Relaxed structures: R-3m RbTmS2(10-14) on R-3 CaPdF6(01-12)

3 cells of RbTmS2(10-14) on 4 of CaPdF6(01-12), with [12-3-1] along [2-1-10]; the film is strained by +4.7% and +3.9% in the plane and −1.5% along its normal. The learned potential PET-MAD placed the film on the substrate, for up to three pairs of terminations. DFT then relaxed up to 6 Å on each side of the interface, with the rest of the substrate held and the rest of the film rigid, and the same atoms of each slab alone.

The interface (20 Ca, 120 F, 20 Pd, 21 Rb, 42 S and 21 Tm atoms), relaxed in r2SCAN+rVV10:
244
Lattice="-10.1161 0 0 -5.058 -11.4085 0 0 0 51.84" pbc="T T F"
F -11.739 -5.73 6.608
F -6.681 -5.73 6.608
F -6.681 -0.025 6.608
F -1.623 -0.025 6.608
F -14.136 -10.83 7.625
F -9.078 -10.83 7.625
F -13.316 -7.752 7.6
F -8.258 -7.752 7.6
F -9.078 -5.125 7.625
F -4.02 -5.125 7.625
F -8.258 -2.047 7.6
F -3.2 -2.047 7.6
Pd -12.595 -6.081 8.242
Pd -7.537 -6.081 8.242
Pd -7.537 -0.377 8.242
Pd -2.479 -0.377 8.242
Ca -10.022 -8.965 8.368
Ca -4.964 -8.965 8.368
Ca -10.022 -3.261 8.368
Ca -4.964 -3.261 8.368
F -11.893 -10.122 8.884
F -6.835 -10.122 8.884
F -11.06 -7.045 8.852
F -6.002 -7.045 8.852
F -11.893 -4.418 8.884
F -6.835 -4.418 8.884
F -6.002 -1.341 8.852
F -0.944 -1.341 8.852
F -8.384 -6.448 9.956
F -3.326 -6.448 9.956
F -8.384 -0.744 9.956
F -3.326 -0.744 9.956
F -9.229 -9.271 10.399
F -4.171 -9.271 10.399
F -9.229 -3.567 10.399
F -4.171 -3.567 10.399
F -10.807 -11.253 11.443
F -5.749 -11.253 11.443
F -11.645 -8.646 11.394
F -6.587 -8.646 11.394
F -10.807 -5.549 11.443
F -5.749 -5.549 11.443
F -6.587 -2.942 11.394
F -1.529 -2.942 11.394
Pd -10.116 -9.58 12.066
Pd -5.058 -9.58 12.066
Ca -12.645 -6.728 12.066
Ca -7.587 -6.728 12.066
Pd -10.116 -3.875 12.066
Pd -5.058 -3.875 12.066
Ca -7.587 -1.023 12.066
Ca -2.529 -1.023 12.066
F -13.63 -10.499 12.726
F -8.572 -10.499 12.726
F -9.428 -7.902 12.678
F -4.369 -7.902 12.678
F -8.572 -4.795 12.726
F -3.514 -4.795 12.726
F -9.428 -2.198 12.678
F -4.369 -2.198 12.678
F -10.971 -9.889 13.75
F -5.913 -9.889 13.75
F -10.971 -4.184 13.75
F -5.913 -4.184 13.75
F -11.79 -7.028 14.144
F -6.732 -7.028 14.144
F -6.732 -1.324 14.144
F -1.674 -1.324 14.144
F -13.334 -9.015 15.217
F -8.276 -9.015 15.217
F -9.131 -6.418 15.169
F -4.073 -6.418 15.169
F -8.276 -3.311 15.217
F -3.218 -3.311 15.217
F -9.131 -0.713 15.169
F -4.073 -0.713 15.169
Ca -10.116 -10.189 15.829
Ca -5.058 -10.189 15.829
Pd -12.645 -7.337 15.829
Pd -7.587 -7.337 15.829
Ca -10.116 -4.485 15.829
Ca -5.058 -4.485 15.829
Pd -7.587 -1.633 15.829
Pd -2.529 -1.633 15.829
F -11.957 -11.364 16.441
F -6.899 -11.364 16.441
F -11.957 -5.659 16.441
F -6.898 -5.659 16.441
F -11.101 -8.257 16.489
F -6.043 -8.257 16.489
F -11.101 -2.553 16.489
F -6.043 -2.553 16.489
F -13.5 -7.646 17.513
F -8.442 -7.646 17.513
F -8.442 -1.942 17.513
F -3.384 -1.942 17.513
F -14.319 -10.49 17.907
F -9.261 -10.49 17.907
F -9.261 -4.786 17.907
F -4.203 -4.786 17.907
F -11.66 -9.879 18.932
F -6.602 -9.879 18.932
F -11.66 -4.175 18.932
F -6.602 -4.175 18.932
F -10.805 -6.772 18.979
F -5.747 -6.772 18.979
F -5.747 -1.068 18.979
F -0.689 -1.068 18.979
Ca -12.623 -7.949 19.484
Pd -10.119 -10.794 19.591
Pd -5.04 -10.791 19.598
Ca -7.575 -7.934 19.583
Pd -10.117 -5.084 19.588
Pd -4.996 -5.132 19.639
Ca -7.543 -2.298 19.592
Ca -2.498 -2.206 19.619
F -9.449 -9.111 20.21
F -9.432 -3.404 20.175
F -3.521 -0.285 20.247
F -8.602 -6.013 20.298
F -8.543 -0.372 20.348
F -4.106 -3.569 20.394
F -14.184 -9.235 20.489
F -3.43 -6.19 20.507
F -10.99 -11.015 21.296
F -5.896 -11.044 21.267
F -10.954 -5.352 21.293
F -5.744 -5.452 21.369
F -6.658 -8.102 21.524
F -6.242 -2.368 21.503
F -1.333 -2.28 21.623
F -7.985 -4.17 22.407
Ca -14.075 -10.823 22.467
Ca -3.89 -5.438 22.769
F -10.544 -8.636 22.878
F -8.347 -1.567 22.874
F -3.299 -0.988 22.893
Pd -6.935 -2.814 23.232
Ca -9.765 -5.275 23.274
F -2.847 -3.574 23.308
Ca -10.15 -10.841 23.442
F -5.033 -9.203 23.481
Pd -6.687 -8.107 23.459
F -8.259 -6.911 23.548
Pd -1.778 -2.009 23.456
F -11.88 -6.333 23.56
F -5.553 -4.055 23.657
F -0.608 -0.497 23.708
F -12.458 -10.485 23.917
F -10.426 -3.132 23.968
F -5.917 -1.448 24.122
F -4.582 -6.525 24.429
F -8.216 -10.301 24.46
Pd -11.156 -7.895 24.562
F -7.716 -3.269 24.913
F -2.243 -1.781 25.337
F -10.338 -9.441 25.519
F -6.746 -8.25 25.482
F -9.87 -5.413 25.456
Rb -8.677 -0.922 25.734
Rb -4.053 -8.561 25.921
Rb -6.508 -5.421 25.969
Tm -8.236 -9.525 26.357
F -11.792 -7.267 26.366
S -3.132 -4.511 27.21
Tm -10.765 -5.61 27.317
S -4.691 -0.606 27.267
Tm -2.156 -2.103 27.473
S -6.338 -10.903 27.626
S -8.622 -7.267 27.73
S -9.881 -3.132 27.727
S -10.107 -10.276 28.315
Rb -12.786 -9.078 30.137
S -10.915 -5.971 30.077
Rb -4.244 -5.301 30.11
S -2.406 -2.132 30.12
Rb -6.01 -1.704 30.074
S -9.21 -10.082 30.18
Tm -6.469 -10.989 30.293
Tm -8.373 -7.023 30.303
Tm -10.037 -3.346 30.34
S -5.911 -8.312 30.516
S -7.537 -4.529 30.528
S -9.13 -0.697 30.554
S -6.735 -11.027 32.995
S -8.421 -7.224 32.995
S -10.107 -3.421 32.995
Rb -10.076 -10.183 33.21
Tm -5.86 -8.287 33.208
Rb -11.762 -6.38 33.21
Tm -7.546 -4.484 33.208
Rb -3.332 -2.577 33.21
Tm -9.232 -0.681 33.208
S -13.415 -9.344 33.423
S -4.985 -5.541 33.423
S -6.671 -1.738 33.423
S -5.886 -8.362 35.901
S -7.572 -4.559 35.901
S -9.258 -0.756 35.901
Rb -7.54 -11.321 36.116
Tm -13.441 -9.425 36.113
Rb -9.226 -7.518 36.116
Tm -5.011 -5.622 36.113
Rb -10.913 -3.715 36.116
Tm -6.697 -1.819 36.113
S -10.88 -10.482 36.329
S -12.566 -6.679 36.329
S -4.136 -2.876 36.329
S -13.466 -9.5 38.806
S -5.036 -5.697 38.806
S -6.723 -1.894 38.806
Tm -10.905 -10.563 39.019
Rb -6.691 -8.656 39.022
Tm -12.592 -6.76 39.019
Rb -8.377 -4.853 39.022
Tm -4.161 -2.957 39.019
Rb -10.063 -1.05 39.022
S -10.03 -7.817 39.234
S -11.716 -4.014 39.234
S -3.286 -0.211 39.234
S -10.911 -10.53 41.807
S -12.597 -6.728 41.807
S -4.167 -2.925 41.807
Rb -14.195 -9.739 41.998
Tm -10.059 -7.871 41.998
Rb -5.765 -5.936 41.998
Tm -11.745 -4.068 41.998
Rb -7.451 -2.134 41.998
Tm -3.315 -0.265 41.998
S -7.466 -8.992 42.086
S -9.152 -5.189 42.086
S -0.722 -1.387 42.086
Tm -7.327 -8.93 44.706
S -9.921 -7.809 44.742
Tm -9.013 -5.127 44.706
S -11.607 -4.006 44.742
Tm -10.699 -1.324 44.706
S -3.177 -0.204 44.742
Rb -11.585 -10.85 45.143
S -4.909 -10.132 45.112
Rb -3.155 -7.048 45.143
S -6.595 -6.329 45.112
Rb -4.841 -3.245 45.143
S -8.281 -2.527 45.112

The strained slab of R-3m RbTmS2(10-14) alone (21 Rb, 42 S and 21 Tm atoms), relaxed in r2SCAN+rVV10:
84
Lattice="-10.1161 0 0 -5.058 -11.4085 0 0 0 32" pbc="T T F"
Rb -5.027 -8.064 7.033
Rb -6.714 -4.259 7.036
Rb -8.398 -0.456 7.031
S -11.628 -8.74 7.104
S -3.197 -4.937 7.104
S -4.883 -1.134 7.104
S -6.691 -11.096 7.473
Tm -9.251 -9.96 7.519
S -8.377 -7.293 7.473
Tm -10.937 -6.157 7.519
S -10.063 -3.49 7.473
Tm -2.507 -2.355 7.519
S -9.112 -9.897 10.08
S -10.798 -6.094 10.08
S -2.368 -2.291 10.08
Tm -6.558 -11.036 10.175
Rb -12.54 -9.171 10.165
Tm -8.244 -7.233 10.175
Rb -4.11 -5.368 10.165
Tm -9.93 -3.43 10.175
Rb -5.795 -1.565 10.165
S -5.742 -8.39 10.367
S -7.428 -4.587 10.367
S -9.114 -0.784 10.367
S -6.606 -11.089 12.885
S -8.292 -7.286 12.885
S -9.978 -3.483 12.885
Rb -9.947 -10.245 13.101
Tm -5.731 -8.349 13.098
Rb -11.633 -6.442 13.101
Tm -7.417 -4.546 13.098
Rb -3.203 -2.639 13.101
Tm -9.103 -0.743 13.098
S -13.286 -9.406 13.314
S -4.856 -5.603 13.314
S -6.542 -1.8 13.314
S -5.757 -8.424 15.791
S -7.443 -4.621 15.791
S -9.129 -0.818 15.791
Rb -7.412 -11.383 16.006
Tm -13.312 -9.487 16.004
Rb -9.098 -7.58 16.006
Tm -4.882 -5.684 16.004
Rb -10.784 -3.777 16.006
Tm -6.568 -1.881 16.004
S -10.751 -10.544 16.219
S -12.437 -6.741 16.219
S -4.007 -2.938 16.219
S -13.338 -9.562 18.697
S -4.908 -5.759 18.697
S -6.594 -1.956 18.697
Tm -10.777 -10.625 18.909
Rb -6.562 -8.718 18.912
Tm -12.463 -6.822 18.909
Rb -8.248 -4.915 18.912
Tm -4.033 -3.019 18.909
Rb -9.934 -1.112 18.912
S -9.902 -7.879 19.125
S -11.588 -4.076 19.125
S -3.158 -0.273 19.125
S -10.782 -10.592 21.697
S -12.468 -6.79 21.697
S -4.038 -2.987 21.697
Rb -14.066 -9.801 21.889
Tm -9.93 -7.933 21.889
Rb -5.636 -5.998 21.889
Tm -11.616 -4.13 21.889
Rb -7.322 -2.196 21.889
Tm -3.186 -0.327 21.889
S -7.337 -9.054 21.976
S -9.023 -5.251 21.976
S -10.709 -1.448 21.976
Tm -7.198 -8.992 24.596
S -9.792 -7.871 24.632
Tm -8.884 -5.189 24.596
S -11.478 -4.069 24.632
Tm -10.57 -1.386 24.596
S -3.048 -0.266 24.632
Rb -11.456 -10.912 25.034
S -4.78 -10.194 25.003
Rb -13.142 -7.11 25.034
S -6.466 -6.391 25.003
Rb -4.712 -3.307 25.034
S -8.152 -2.589 25.003
